Relaxed point defects in AlGa2AsTe3 (Cc)

Each is one defect in a periodic cell, named by the atoms that it adds and removes. Nearby atoms may have rearranged, and its site needn't be the most stable one. Unless it was free, the lattice is the bulk crystal's, which may come from another functional.

One Te vacancy (Al8As8Ga16Te23, charge +2), relaxed in r2SCAN+rVV10:
55
Lattice="0.0083 0 11.6047 -8.2602 -8.3337 5.8009 8.2602 -8.3337 -5.8009" pbc="T T T"
Te 6.354 -9.318 -4.353
Te 4.299 -7.361 -1.431
Te 4.18 -11.27 -1.285
Al 4.116 -5.17 -0.121
Ga 0.091 -9.472 0.06
Ga -0.101 -5.303 0.072
As 2.002 -13.54 1.413
Te 2.232 -9.339 1.455
Te -2.069 -13.669 1.575
Te 2.076 -5.409 1.565
Al 2.042 -11.51 2.798
Al -2.069 -3.166 2.782
Ga -2.182 -11.414 2.943
Ga -2.005 -7.188 2.923
Ga 2.024 -3.133 2.86
Ga 6.196 -6.679 3.209
Te -0.181 -15.659 4.232
Te -4.324 -7.357 4.23
Te 3.9 -7.34 4.24
As -0.027 -3.21 4.243
As -4.215 -11.447 4.328
Te 0.102 -7.372 4.344
As 3.996 -11.459 4.383
Te -0.018 -11.328 4.477
Ga 0.478 -1.202 5.458
Al 0.09 -5.198 5.694
Ga -4.026 -9.486 5.825
Ga -4.269 -5.237 5.78
Ga -0.038 -13.575 5.878
Ga 4.247 -9.47 5.871
Ga 4.042 -5.22 5.853
Te -6.354 -9.338 7.106
Te 1.911 -9.315 7.14
As -2.135 -13.446 7.189
Te -1.927 -9.281 7.243
As 2.025 -5.234 7.246
Te -2.063 -5.431 7.26
Te 2.069 -13.665 7.46
Al -2.029 -11.42 8.628
Al 2.075 -3.206 8.61
Ga -6.099 -7.18 8.68
Ga 2.007 -11.368 8.788
Ga 2.187 -7.203 8.765
Ga -2.225 -3.602 9.025
Te -0.158 -7.351 10.038
As -0.043 -11.421 10.146
Te -4.023 -7.336 10.148
Te 0.049 -15.666 10.173
Te -4.141 -11.299 10.272
Te -0.028 -3.014 10.28
Al 0.018 -13.451 11.53
Al -4.15 -5.199 11.564
Te -2.248 -9.324 12.939
As -2.134 -5.223 13.04
Te -6.27 -9.242 13.192

One Te vacancy (Al8As8Ga16Te23, charge -2), loosely relaxed in r2SCAN+rVV10:
55
Lattice="0.0083 0 11.6047 -8.2602 -8.3337 5.8009 8.2602 -8.3337 -5.8009" pbc="T T T"
Te 6.325 -9.376 -4.321
Te 4.274 -7.313 -1.421
Te 4.198 -11.361 -1.319
Al 4.173 -5.112 -0.094
Ga 0.116 -9.507 0.01
Ga -0.039 -5.332 0.077
As 2.031 -13.557 1.441
Te 2.254 -9.34 1.4
Te -2.043 -13.692 1.573
Te 2.122 -5.327 1.603
Ga 6.422 -7.223 2.64
Al 2.152 -11.504 2.786
Al -1.948 -3.255 2.822
Ga -2.122 -11.427 2.929
Ga -1.972 -7.206 2.916
Ga 1.837 -3.069 3.008
As 4.206 -11.46 4.2
Te -4.312 -7.369 4.192
Te 4.127 -7.383 4.166
As -4.178 -11.437 4.285
Te 0.162 -7.327 4.298
Te -0.175 -15.699 4.353
Te 0.056 -11.244 4.423
As -0.13 -2.962 4.441
Al 0.022 -5.105 5.607
Ga -0.074 -13.543 5.725
Ga 4.319 -9.532 5.744
Ga -4.08 -9.491 5.821
Ga -4.204 -5.297 5.836
Ga 4.094 -5.282 5.786
Te 1.987 -9.323 7.115
As -2.078 -13.45 7.174
Te -6.377 -9.313 7.153
Te -1.948 -9.318 7.221
As 2.039 -5.221 7.173
Te 2.106 -13.62 7.305
Te -2.023 -5.451 7.333
Ga -0.964 -1.029 7.477
Ga -2.027 -3.05 8.479
Al -2.047 -11.471 8.611
Al 2.069 -3.191 8.603
Ga 2.044 -11.41 8.74
Ga 2.21 -7.165 8.694
Ga -6.217 -7.177 8.793
Te -0.12 -7.376 10.028
As -0.025 -11.45 10.108
Te 0.127 -15.594 10.175
Te -4.043 -7.343 10.153
Te -4.152 -11.324 10.262
Te 0.03 -3.123 10.297
Al -4.06 -5.135 11.446
Al 0.05 -13.463 11.538
Te -2.236 -9.342 12.917
Te -6.594 -9.382 13.039
As -2.102 -5.259 13.001

One Te vacancy (Al8As8Ga16Te23, charge +1, atomic moments summing to 0.5 μB), relaxed in r2SCAN+rVV10:
55
Lattice="0.0083 0 11.6047 -8.2602 -8.3337 5.8009 8.2602 -8.3337 -5.8009" pbc="T T T"
Te 6.308 -9.34 -4.345
Te 4.287 -7.368 -1.426
Te 4.176 -11.294 -1.272
Al 4.118 -5.184 -0.102
Ga 0.095 -9.484 0.054
As 2.013 -13.543 1.429
Te 2.23 -9.36 1.453
Te -2.073 -13.688 1.577
Te 2.054 -5.415 1.557
Al 2.081 -11.516 2.841
Al -2.074 -3.187 2.791
Ga -2 -7.192 2.918
Ga 2.002 -3.151 2.879
Ga -2.166 -11.432 2.956
Ga 6.202 -6.73 3.216
Te -0.199 -15.685 4.249
Te 3.904 -7.365 4.248
As -4.2 -11.471 4.333
As 4.081 -11.461 4.311
Te -4.31 -7.351 4.253
Te 0.101 -7.38 4.348
As -0.045 -3.244 4.271
Te -0.009 -11.345 4.491
Ga 0.426 -1.235 5.504
Ga -4.052 -9.506 5.826
Ga 4.214 -9.547 5.844
Ga -4.204 -5.254 5.847
Al 0.005 -5.236 5.751
Ga -0.034 -13.595 5.886
Ga 4.018 -5.245 5.862
Te -6.373 -9.346 7.129
As -2.128 -13.473 7.206
Te -1.952 -9.292 7.244
Te 1.905 -9.327 7.159
As 2 -5.239 7.253
Te 2.117 -13.66 7.412
Te -2.071 -5.3 7.398
Al -2.033 -11.435 8.63
Ga -2.174 -2.898 8.601
Ga -6.104 -7.189 8.695
Al 2.06 -3.222 8.652
Ga 2.013 -11.394 8.792
Ga 2.174 -7.204 8.767
Te -0.173 -7.364 10.04
As -0.043 -11.444 10.149
Te 0.072 -15.679 10.174
Te -4.033 -7.367 10.16
Te -4.146 -11.319 10.278
Te -0.013 -3.007 10.27
Al 0.031 -13.467 11.545
Al -4.092 -5.17 11.49
Ga -0.107 -5.266 11.624
Te -2.247 -9.343 12.946
As -2.126 -5.229 13.027
Te -6.238 -9.281 13.175

One As vacancy (Al8As7Ga16Te24, charge -3), loosely relaxed in r2SCAN+rVV10:
55
Lattice="0.0083 0 11.6047 -8.2602 -8.3337 5.8009 8.2602 -8.3337 -5.8009" pbc="T T T"
Te 6.304 -9.318 -4.295
Te 4.25 -7.222 -1.415
Te 4.229 -11.289 -1.259
Ga 0.157 -9.587 0.006
Al 4.124 -5.025 -0.016
Te 6.097 -9.068 1.445
Te -2.048 -13.635 1.547
As 2.058 -13.491 1.472
Te 2.235 -9.267 1.456
Te 1.934 -5.297 1.525
Al 2.106 -11.438 2.823
Al -2.006 -3.169 2.835
Ga -2.169 -11.404 2.937
Ga -1.979 -7.182 2.911
Ga 6.33 -6.662 3.017
Ga 2.006 -3.068 2.975
As -4.264 -11.424 4.238
Te -0.16 -15.489 4.339
Te 3.979 -7.402 4.338
Te -4.257 -7.35 4.302
As 4.087 -11.431 4.362
Te 0.018 -11.288 4.41
Te 0.053 -7.32 4.449
As -0.039 -3.057 4.363
Al 0.023 -5.099 5.732
Ga -3.992 -9.561 5.843
Ga 3.997 -5.259 5.84
Ga 0.047 -1.021 5.81
Ga 4.195 -9.494 5.895
Ga -4.185 -5.228 5.875
Ga -0.33 -13.381 6.191
Te 1.912 -9.356 7.235
Te -6.336 -9.284 7.181
As 1.987 -5.209 7.257
Te 2.143 -13.635 7.411
Te -2.006 -10.058 7.359
Te -2.033 -5.231 7.422
Al -2.448 -12.764 7.617
Al 2.051 -3.132 8.554
Ga -2.175 -2.908 8.728
Ga 2.151 -7.167 8.769
Ga -6.144 -7.122 8.78
Ga 2.018 -11.446 8.886
Te -3.899 -11.661 9.921
Te -0.184 -7.381 10.04
As -0.094 -11.462 10.073
Te -3.986 -7.319 10.135
Te 0.144 -15.649 10.258
Te -0.01 -2.941 10.258
Al 0.11 -13.415 11.52
Al -4.107 -5.152 11.528
Ga -0.142 -5.239 11.591
Te -6.005 -9.382 12.899
Te -2.193 -9.317 12.911
As -2.124 -5.19 13.031

One As vacancy (Al8As7Ga16Te24, charge +1), loosely relaxed in r2SCAN+rVV10:
55
Lattice="0.0083 0 11.6047 -8.2602 -8.3337 5.8009 8.2602 -8.3337 -5.8009" pbc="T T T"
Te 6.269 -9.252 -4.274
Te 4.186 -7.367 -1.43
Te 4.209 -11.292 -1.283
Al 3.634 -5.118 -0.444
Al 0.087 -13.539 -0.02
Te 2.092 -9.334 1.395
Te 6.041 -9.091 1.426
As 2.063 -13.528 1.473
Te -2.078 -13.683 1.582
Te 2.009 -5.345 1.581
Al 2.1 -11.489 2.827
Al -1.99 -3.153 2.818
Ga -2.109 -11.421 2.927
Ga -1.947 -7.194 2.908
Ga 6.338 -6.781 3.005
Ga 2.032 -3.044 2.987
Te 3.962 -7.32 4.237
As -4.204 -11.354 4.27
As 4.091 -11.424 4.339
Te -4.233 -7.356 4.305
Te -0.21 -15.478 4.392
Te 0.117 -7.346 4.425
As -0.022 -3.059 4.356
Te 0.015 -11.265 4.471
Al 0.03 -5.111 5.718
Ga 4.224 -9.462 5.826
Ga 4.025 -5.24 5.837
Ga 0.034 -1.042 5.828
Ga -4.044 -9.487 5.922
Ga -4.176 -5.233 5.869
Ga -0.278 -13.387 6.173
Te 1.899 -9.362 7.147
Te -6.385 -9.273 7.209
As 2.007 -5.179 7.234
Te -1.938 -9.802 7.321
Te 2.12 -13.697 7.407
Te -2.031 -5.25 7.404
Al -1.814 -12.311 8.332
Al 2.061 -3.11 8.564
Ga 2.093 -7.19 8.663
Ga -2.154 -2.946 8.73
Ga 2.084 -11.459 8.782
Ga -6.145 -7.117 8.816
Te -0.228 -7.376 9.974
As -0.017 -11.614 10.056
Te -3.902 -11.505 10.05
Te -3.986 -7.352 10.152
Te 0.103 -15.756 10.268
Te 0.003 -2.965 10.283
Ga 0.012 -9.583 11.517
Al -4.09 -5.157 11.498
Ga -0.138 -5.282 11.582
Te -6.021 -9.333 12.926
Te -2.253 -9.333 12.914
As -2.118 -5.195 13.038

One As vacancy (Al8As7Ga16Te24, charge -1), relaxed in r2SCAN+rVV10:
55
Lattice="0.0083 0 11.6047 -8.2602 -8.3337 5.8009 8.2602 -8.3337 -5.8009" pbc="T T T"
Te 6.284 -9.315 -4.296
Te 4.23 -7.305 -1.479
Te 4.225 -11.308 -1.281
Al 3.666 -5.083 -0.453
Al 0.109 -13.556 -0.058
Te 2.135 -9.352 1.311
As 2.053 -13.518 1.48
Te 6.068 -9.032 1.456
Te -2.051 -13.685 1.552
Te 2.067 -5.31 1.58
Al 2.081 -11.451 2.803
Al -1.99 -3.18 2.821
Ga -2.102 -11.421 2.892
Ga -1.974 -7.196 2.91
Ga 2.039 -3.01 3.019
Ga 6.289 -6.676 3.097
As -4.203 -11.337 4.235
As 4.085 -11.421 4.322
Te -4.253 -7.353 4.311
Te 3.94 -7.395 4.322
Te -0.184 -15.455 4.402
Te 0.016 -11.254 4.419
Te 0.11 -7.28 4.375
As -0.033 -3.042 4.362
Al 0.014 -5.091 5.717
Ga 0.03 -1.01 5.83
Ga -4.053 -9.497 5.924
Ga 4.195 -9.508 5.871
Ga 3.993 -5.278 5.866
Ga -4.187 -5.232 5.886
Ga -0.309 -13.311 6.245
Te 1.883 -9.392 7.183
Te -6.397 -9.273 7.208
Te -2 -9.893 7.35
As 1.977 -5.199 7.258
Te 2.196 -13.678 7.364
Te -2.029 -5.212 7.412
Al -1.864 -12.427 8.338
Al 2.041 -3.12 8.567
Ga 2.09 -7.206 8.683
Ga -2.163 -2.891 8.722
Ga 2.084 -11.492 8.794
Ga -6.165 -7.113 8.825
As -0.041 -11.635 10.025
Te -0.215 -7.396 9.991
Te -3.933 -11.553 10.109
Te -3.977 -7.338 10.113
Te 0.164 -15.73 10.216
Te -0.001 -2.97 10.293
Ga 0.016 -9.62 11.515
Al -4.056 -5.152 11.473
Ga -0.098 -5.294 11.593
Te -6.023 -9.361 12.924
Te -2.259 -9.328 12.894
As -2.087 -5.209 13.021

One As vacancy (Al8As7Ga16Te24, charge -2, atomic moments summing to 0.6 μB), relaxed in r2SCAN+rVV10:
55
Lattice="0.0083 0 11.6047 -8.2602 -8.3337 5.8009 8.2602 -8.3337 -5.8009" pbc="T T T"
Te 6.297 -9.286 -4.282
Te 4.222 -7.246 -1.383
Te 4.229 -11.28 -1.257
Al 0.094 -13.42 -0.062
Ga 0.145 -9.582 -0.007
Al 4.106 -5.02 -0.019
Te 6.08 -9.085 1.434
As 2.064 -13.504 1.47
Te 2.205 -9.267 1.481
Te 1.926 -5.314 1.536
Te -2.068 -13.644 1.568
Al 2.113 -11.46 2.831
Al -1.996 -3.156 2.834
Ga -2.168 -11.397 2.942
Ga -1.967 -7.183 2.905
Ga 6.329 -6.711 2.989
Ga 2.018 -3.077 2.967
As -4.265 -11.416 4.24
Te -0.171 -15.491 4.341
Te 3.975 -7.378 4.308
Te -4.251 -7.346 4.298
As 4.089 -11.435 4.369
Te 0.017 -11.29 4.43
As -0.025 -3.059 4.359
Te 0.049 -7.349 4.476
Al 0.029 -5.103 5.73
Ga -4.006 -9.546 5.839
Ga 4.017 -5.24 5.821
Ga 0.045 -1.027 5.809
Ga 4.206 -9.481 5.879
Ga -4.177 -5.227 5.87
Ga -0.3 -13.408 6.183
Te -6.341 -9.279 7.189
Te 1.915 -9.348 7.225
As 2.006 -5.191 7.238
Te -1.991 -10.035 7.336
Te 2.131 -13.645 7.435
Te -2.031 -5.242 7.42
Al -2.44 -12.752 7.593
Al 2.055 -3.119 8.55
Ga 2.151 -7.154 8.748
Ga -2.171 -2.923 8.734
Ga -6.131 -7.125 8.789
Ga 2.021 -11.438 8.89
Te -3.865 -11.632 9.893
Te -0.187 -7.374 10.026
As -0.094 -11.474 10.079
Te -3.979 -7.331 10.153
Te 0.11 -15.664 10.273
Te -0.007 -2.942 10.259
Al -4.109 -5.159 11.539
Ga -0.144 -5.24 11.586
Te -6.017 -9.352 12.912
Te -2.197 -9.316 12.907
As -2.123 -5.183 13.037

One Ga vacancy (Al8As8Ga15Te24, charge -3), relaxed in r2SCAN+rVV10:
55
Lattice="0.0083 0 11.6047 -8.2602 -8.3337 5.8009 8.2602 -8.3337 -5.8009" pbc="T T T"
Te 6.27 -9.36 -4.323
Te 4.275 -7.274 -1.485
Te 4.118 -11.33 -1.326
Ga 0.097 -9.417 -0.068
Al 4.099 -5.154 -0.026
Te 6.011 -9.315 1.327
As 2.002 -13.557 1.428
Te 1.992 -5.272 1.44
Te 2.158 -9.355 1.474
Te -2.063 -13.658 1.556
Al 2.11 -11.521 2.817
Al -2.084 -3.277 2.759
Ga -2.175 -11.383 2.925
Ga 6.253 -7.17 2.91
Ga -2.026 -7.04 2.869
Ga 2.012 -3.181 2.905
Te 3.922 -7.329 4.222
Te -0.158 -15.681 4.252
As -4.195 -11.47 4.324
As 4.097 -11.465 4.327
Te -4.325 -7.362 4.255
As -0.058 -3.145 4.293
Te 0.048 -7.324 4.372
Te 0 -11.348 4.463
Al 0.022 -5.152 5.727
Ga -4.06 -9.516 5.829
Ga 4.199 -9.491 5.814
Ga -4.219 -5.263 5.838
Ga 4.011 -5.249 5.844
Ga 0.067 -1.2 5.813
Ga -0.082 -13.592 5.857
As -2.116 -13.528 7.23
Te -6.37 -9.334 7.164
Te 1.896 -9.303 7.156
Te -1.981 -9.314 7.3
As 2.005 -5.212 7.257
Te 2.077 -13.67 7.379
Te -2.077 -5.298 7.378
Al -2.036 -11.507 8.633
Ga 1.971 -11.407 8.74
Ga -6.095 -7.192 8.729
Al 1.999 -3.166 8.672
Ga 2.064 -7.173 8.818
Ga -2.048 -3.034 8.815
As -0.046 -11.471 10.14
Te 0.06 -15.722 10.191
Te -4.003 -7.285 10.164
Te -0.111 -7.234 10.193
Te -4.111 -11.312 10.296
Te 0.009 -3.284 10.319
Al 0.029 -13.511 11.5
Al -4.026 -5.129 11.599
As -1.972 -5.2 12.912
Te -6.085 -9.366 13.03
Te -2.192 -9.29 12.954

One Ga vacancy (Al8As8Ga15Te24, charge -2, atomic moments summing to 0.6 μB), relaxed in r2SCAN+rVV10:
55
Lattice="0.0083 0 11.6047 -8.2602 -8.3337 5.8009 8.2602 -8.3337 -5.8009" pbc="T T T"
Te 6.246 -9.319 -4.298
Te 4.231 -7.315 -1.464
Te 4.116 -11.322 -1.331
Al 4.107 -5.157 -0.023
Te 6.016 -9.321 1.324
As 2.013 -13.549 1.422
Te 1.987 -5.288 1.444
Te 2.148 -9.324 1.481
Te -2.074 -13.668 1.568
Al 2.117 -11.513 2.812
Ga -2.017 -7.041 2.848
Al -2.072 -3.266 2.759
Ga -2.168 -11.385 2.922
Ga 6.255 -7.172 2.899
Ga 2.021 -3.187 2.903
Te -4.32 -7.351 4.246
Te 3.918 -7.324 4.213
Te -0.155 -15.675 4.255
As -4.185 -11.474 4.326
As 4.099 -11.47 4.324
As -0.05 -3.148 4.29
Te 0.036 -7.354 4.383
Te 0.003 -11.338 4.457
Al 0.023 -5.157 5.724
Ga -4.059 -9.507 5.817
Ga 4.198 -9.488 5.797
Ga -4.205 -5.256 5.832
Ga 4.019 -5.245 5.833
Ga 0.072 -1.201 5.806
Ga -0.064 -13.582 5.852
Te 1.893 -9.322 7.149
As -2.103 -13.525 7.223
Te -6.369 -9.336 7.166
As 2.011 -5.203 7.243
Te -2.001 -9.279 7.328
Te 2.079 -13.69 7.389
Te -2.076 -5.311 7.385
Al -2.032 -11.502 8.631
Ga 1.973 -11.424 8.74
Ga -6.09 -7.188 8.715
Al 2.009 -3.172 8.679
Ga 2.047 -7.176 8.774
Ga -2.047 -3.041 8.811
As -0.046 -11.477 10.141
Te 0.042 -15.75 10.217
Te -4.022 -7.321 10.2
Te -0.1 -7.207 10.218
Te -4.111 -11.301 10.295
Te 0.007 -3.268 10.325
Al 0.029 -13.519 11.509
Ga 0.101 -9.42 11.53
Al -4.025 -5.13 11.6
Te -2.199 -9.292 12.946
As -1.96 -5.185 12.901
Te -6.095 -9.352 13.052

One Al vacancy (Al7As8Ga16Te24, charge -3), relaxed in r2SCAN+rVV10:
55
Lattice="0.0083 0 11.6047 -8.2602 -8.3337 5.8009 8.2602 -8.3337 -5.8009" pbc="T T T"
Te 6.307 -9.313 -4.331
Te 4.25 -7.29 -1.487
Te 4.101 -11.383 -1.347
Al 4.152 -5.137 -0.099
Te 5.974 -9.336 1.287
As 1.883 -13.567 1.351
Te 2.105 -9.383 1.466
Te 2.051 -5.312 1.546
Al 2.109 -11.608 2.766
Al -2.072 -3.166 2.816
Ga -2.203 -11.521 2.891
Ga -1.996 -7.186 2.911
Ga 1.995 -3.045 2.929
Ga 6.331 -7.222 2.952
Te -0.114 -15.661 4.223
As -4.209 -11.432 4.336
As 4.079 -11.445 4.335
Te -4.29 -7.313 4.287
Te 3.943 -7.337 4.26
As -0.058 -3.107 4.311
Te -0.003 -11.377 4.43
Te 0.097 -7.312 4.369
Al 0.041 -5.132 5.717
Ga -4.042 -9.485 5.847
Ga 4.214 -9.475 5.827
Ga 0.056 -1.136 5.818
Ga -0.115 -13.595 5.857
Ga 4.104 -5.276 5.932
Ga -4.277 -5.244 5.963
As -2.153 -13.573 7.236
Te -6.349 -9.255 7.172
Te 1.91 -9.328 7.151
As 2.008 -5.19 7.249
Te -1.954 -9.4 7.304
Te 2.077 -13.66 7.361
Te -2.014 -5.322 7.386
Al 2.071 -3.147 8.631
Al -1.939 -11.584 8.697
Ga 2.125 -7.172 8.727
Ga -6.01 -7.037 8.718
Ga -2.156 -3.051 8.734
Ga 1.845 -11.426 8.81
Te -0.147 -7.358 10.079
Te 0.038 -15.456 10.216
Te -3.977 -7.363 10.231
As -0.042 -11.829 10.288
Te -4.123 -11.386 10.256
Te -0.008 -2.871 10.289
Ga 0.078 -9.698 11.513
Al -4.095 -5.149 11.521
Ga -0.09 -5.204 11.586
Te -1.892 -13.537 12.934
Te -6.087 -9.338 13.032
Te -2.195 -9.334 12.977
As -2.102 -5.196 13.03

One Al vacancy (Al7As8Ga16Te24, charge -2, atomic moments summing to 0.6 μB), relaxed in r2SCAN+rVV10:
55
Lattice="0.0083 0 11.6047 -8.2602 -8.3337 5.8009 8.2602 -8.3337 -5.8009" pbc="T T T"
Te 6.302 -9.312 -4.344
Te 4.25 -7.311 -1.483
Te 4.106 -11.365 -1.35
Al 4.158 -5.146 -0.108
As 1.881 -13.567 1.345
Te 5.976 -9.346 1.295
Te 2.115 -9.367 1.466
Te 2.063 -5.325 1.549
Al 2.117 -11.604 2.755
Ga -2.144 -11.538 2.848
Al -2.059 -3.162 2.821
Ga -1.99 -7.194 2.909
Ga 6.284 -7.215 2.893
Ga 2.001 -3.057 2.923
Te -0.111 -15.66 4.223
Te 3.947 -7.34 4.24
As -4.162 -11.453 4.302
As 4.076 -11.46 4.339
Te -4.282 -7.307 4.297
As -0.043 -3.11 4.315
Te 0.008 -11.369 4.417
Te 0.104 -7.321 4.367
Al 0.026 -5.138 5.717
Ga -0.112 -13.584 5.845
Ga -4.021 -9.5 5.824
Ga 4.204 -9.487 5.821
Ga 0.059 -1.134 5.807
Ga 4.081 -5.272 5.904
Ga -4.278 -5.23 5.96
Te 1.908 -9.319 7.146
As -2.147 -13.539 7.233
Te -6.321 -9.269 7.168
As 2.003 -5.186 7.235
Te -1.945 -9.381 7.291
Te 2.058 -13.636 7.382
Te -2.026 -5.33 7.393
Al 2.09 -3.157 8.635
Al -1.935 -11.542 8.703
Ga 2.13 -7.164 8.722
Ga -6 -7.04 8.71
Ga 1.848 -11.397 8.823
Ga -2.148 -3.067 8.752
Te -0.156 -7.344 10.059
Te 0.008 -15.506 10.224
As -0.045 -11.749 10.295
Te -4.128 -11.369 10.271
Te -3.99 -7.379 10.252
Te 0.005 -2.923 10.296
Ga 0.086 -9.642 11.523
Al -4.099 -5.162 11.534
Ga -0.092 -5.228 11.61
Te -1.944 -13.666 12.972
Te -2.2 -9.344 12.961
As -2.107 -5.199 13.042
Te -6.18 -9.25 13.162

One interstitial Te atom (Al8As8Ga16Te25, charge -2), loosely relaxed in r2SCAN+rVV10:
57
Lattice="0.0083 0 11.6047 -8.2602 -8.3337 5.8009 8.2602 -8.3337 -5.8009" pbc="T T T"
Te 6.266 -9.362 -4.251
Te 4.379 -7.271 -1.482
Te 4.162 -11.348 -1.284
Al 4.272 -5.14 -0.071
Ga 0.152 -9.542 0.052
Ga -0.03 -5.29 0.075
Te 6.145 -9.424 1.316
As 2.052 -13.527 1.407
Te 2.212 -9.378 1.533
As -2.045 -5.229 1.495
Te 2.149 -5.356 1.576
Ga -3.088 -11.316 2.331
Te -1.119 -13.019 2.445
Al 2.087 -11.558 2.932
Ga 6.357 -7.309 2.926
Al -2.026 -3.202 2.865
Ga 1.949 -3.064 2.855
Ga -1.88 -7.171 3
Te 3.99 -7.553 4.058
As 4.135 -11.554 4.345
Te -4.193 -7.351 4.302
As -0.012 -3.146 4.328
Te -0.08 -15.698 4.356
Te 0.229 -7.339 4.407
As -4.281 -11.396 4.468
Te 0.227 -11.259 4.758
Al 0.051 -5.155 5.738
Ga 4.265 -9.55 5.754
Ga 0.208 -1.2 5.845
Ga -4.058 -9.462 5.934
Ga -4.151 -5.27 5.92
Ga 0.058 -13.56 5.955
Te 5.678 -6.134 6.192
Ga 3.958 -4.235 6.485
Te -6.419 -9.241 7.127
Te 1.979 -9.322 7.172
As -2.031 -13.609 7.287
Te -1.902 -9.378 7.278
Te -1.987 -5.406 7.402
As 1.872 -5.126 7.372
Te 2.213 -13.749 7.495
Al -2.026 -11.561 8.651
Ga 2.269 -7.158 8.721
Ga -6.083 -7.119 8.735
Ga 2.012 -11.447 8.775
Al 1.962 -3.161 8.841
Ga -2.12 -3.149 8.768
Te 0.302 -15.685 10.057
Te -4.186 -11.108 10.118
Te -0.044 -7.368 10.065
As -0.035 -11.508 10.162
Te -3.99 -7.329 10.165
Te -0.102 -2.947 10.443
Al -0.034 -13.552 11.558
Al -4.028 -5.196 11.575
Te -2.165 -9.106 12.848
Te -6 -9.412 13.139

One interstitial Te atom (Al8As8Ga16Te25, charge -1, atomic moments summing to 0.6 μB), loosely relaxed in r2SCAN+rVV10:
57
Lattice="0.0083 0 11.6047 -8.2602 -8.3337 5.8009 8.2602 -8.3337 -5.8009" pbc="T T T"
Te 6.274 -9.356 -4.248
Te 4.37 -7.286 -1.501
Te 4.172 -11.347 -1.277
Al 4.262 -5.147 -0.089
Ga 0.17 -9.515 0.085
Ga -0.031 -5.294 0.074
Te 6.148 -9.435 1.304
As 2.055 -13.548 1.404
Te 2.274 -9.371 1.537
As -2.042 -5.235 1.497
Te 2.152 -5.356 1.569
Ga -3.135 -11.285 2.329
Te -1.158 -12.982 2.519
Ga 1.949 -3.066 2.845
Al 2.172 -11.571 2.889
Ga 6.414 -7.312 2.875
Al -2.024 -3.203 2.859
Ga -1.89 -7.167 3.01
Te 4.062 -7.489 4.135
Te -4.204 -7.353 4.3
As -0.011 -3.152 4.316
Te -0.069 -15.711 4.365
As 4.159 -11.567 4.351
Te 0.232 -7.343 4.397
As -4.302 -11.393 4.47
Te 0.181 -11.323 4.617
Al 0.035 -5.16 5.725
Ga 4.276 -9.588 5.779
Ga 0.218 -1.223 5.842
Ga -4.055 -9.459 5.934
Ga -4.153 -5.273 5.91
Ga 0.056 -13.591 5.969
Te 5.594 -6.098 6.174
Ga 3.899 -4.177 6.474
Te -6.412 -9.239 7.126
Te 1.978 -9.362 7.166
As -2.038 -13.593 7.283
Te -1.878 -9.387 7.254
Te -1.995 -5.415 7.398
As 1.844 -5.116 7.371
Te 2.207 -13.746 7.493
Al -2.017 -11.543 8.665
Ga 2.254 -7.152 8.706
Ga -6.073 -7.131 8.743
Ga 2.017 -11.461 8.807
Ga -2.102 -3.161 8.761
Al 1.939 -3.154 8.849
Te 0.294 -15.686 10.094
Te -4.193 -11.077 10.108
Te -0.041 -7.377 10.066
As -0.03 -11.495 10.2
Te -3.975 -7.329 10.158
Te -0.111 -2.947 10.454
Al -0.051 -13.549 11.585
Al -4.02 -5.213 11.583
Te -2.157 -9.103 12.853
Te -6.013 -9.396 13.158

One interstitial As atom (Al8As9Ga16Te24, charge +1), loosely relaxed in r2SCAN+rVV10:
57
Lattice="0.0083 0 11.6047 -8.2602 -8.3337 5.8009 8.2602 -8.3337 -5.8009" pbc="T T T"
Te 6.412 -9.395 -4.367
Te 4.311 -7.41 -1.447
Te 4.183 -11.39 -1.318
Al 4.221 -5.219 -0.132
Ga 0.112 -9.561 0.002
Te 6.069 -9.387 1.306
As 2.029 -13.572 1.431
Te 2.204 -9.371 1.43
Te -2.066 -13.821 1.507
Te 2.121 -5.326 1.487
Al 2.101 -11.516 2.816
Ga -2.035 -7.23 2.754
Al -2.011 -3.225 2.801
Ga -2.084 -11.557 2.879
Ga 6.342 -7.252 2.896
Ga 2 -3.103 2.913
Te 0.3 -7.081 3.916
Te -0.16 -15.71 4.234
As -0.005 -11.755 4.156
Te 4.027 -7.458 4.218
Te -4.243 -7.384 4.228
As -4.125 -11.547 4.265
As 4.116 -11.501 4.279
As -0.023 -3.171 4.322
Te -0.769 -9.456 5.273
Al 0.05 -5.177 5.743
Ga -0.029 -13.595 5.817
Ga -4.143 -9.589 5.751
Ga 4.332 -9.579 5.82
Ga 4.04 -5.393 5.826
Ga -4.191 -5.302 5.849
Ga 0.127 -1.195 5.812
Te -6.453 -9.358 7.103
As -2.065 -13.605 7.193
Te 2.087 -9.418 7.217
As 2.032 -5.331 7.234
Te 2.117 -13.746 7.348
Te -2.026 -5.46 7.379
Te -2.423 -9.326 7.697
Al 2.13 -3.263 8.574
Al -2.022 -11.699 8.71
Ga -6.124 -7.224 8.695
Ga -2.102 -3.149 8.706
Ga 2.05 -11.533 8.765
Ga 2.204 -7.255 8.769
Te -0.138 -7.418 10.02
Te 0.193 -15.731 10.106
As 0.007 -11.541 10.132
Te -4.064 -7.416 10.193
Te 0.05 -3.049 10.227
Te -4.125 -11.461 10.304
Al 0.055 -13.585 11.51
Al -4.097 -5.18 11.461
Ga -0.064 -5.298 11.585
Te -2.203 -9.44 12.882
Te -6.031 -9.412 13.04
As -2.109 -5.216 12.951
